Ti6InGa (P-6m2)

This crystal was derived from Ti6InGe (P-6m2; itself a constructed crystal) by replacing Ge by Ga.

Structure relaxed by r2SCAN in our DFT code. Relaxed separately: the hybrid HSE06 (our DFT code), PBEsol (our DFT code) and the machine-learned potential MACE-MPA-0.

Computing times, on virtual CPUs of a shared AMD EPYC server
Method | k-points | One run
r2SCAN (our DFT code) | 7×7×8 | 48 s on 1 CPU
PBEsol (our DFT code) | 7×7×8 | 35 s on 1 CPU
MS2 (VASP) | 7×7×8 | not given
HSE06 (our DFT code) | 6×6×7 | 60 s on 4 CPUs
HISS (our DFT code) | 6×6×7 | 70 s on 4 CPUs
MACE-MPA-0 | n/a | under 1 s on 1 CPU
One run is the wall time to compute the 8-atom cell from scratch, at fixed geometry with those k-points, plus any analysis of its bands, orbitals and charges, which differs between methods.

HSE06 tends to make a metal's bands too wide and its moments too large, so a GGA is often nearer to measurement. The density of states is a broadened average over interpolated bands, and can be 20% or more from the value at the Fermi level itself.

Formation energy (eV/atom): r2SCAN gives −0.255, HSE06 gives −0.227, PBEsol gives −0.249, MACE-MPA-0 gives −0.216
Volume per atom (Å³): r2SCAN gives 17.10, HSE06 gives 17.01, PBEsol gives 16.62, MACE-MPA-0 gives 17.27
Bulk modulus (GPa): PBEsol gives 123, MACE-MPA-0 gives 119
Density of states at E_F (states/eV per atom): r2SCAN gives 0.83, HSE06 gives 0.37, PBEsol gives 0.96
Shear modulus (GPa): PBEsol gives 51, MACE-MPA-0 gives 21
Debye temperature from elasticity (K): PBEsol gives 385, MACE-MPA-0 gives 252
Highest phonon at Γ (cm⁻¹): HSE06 gives 294, PBEsol gives 277, MACE-MPA-0 gives 208

It has no band gap in r2SCAN, and the states at the Fermi level are mainly Ti d. It has none in HSE06 or HISS either.

At 0 K, r2SCAN finds no imaginary vibration in a supercell of 96 atoms.

data_Ti6InGa
_symmetry_space_group_name_H-M 'P-6m2'
_symmetry_Int_Tables_number 187
_cell_length_a 5.796
_cell_length_b 5.796
_cell_length_c 4.702
_cell_angle_alpha 90
_cell_angle_beta 90
_cell_angle_gamma 120
loop_
_atom_site_label
_atom_site_fract_x
_atom_site_fract_y
_atom_site_fract_z
Ti1 0.163 0.3261 0
Ti2 0.0009 0.5004 0.5
Ga1 0 0 0.5
In1 0.6667 0.3333 0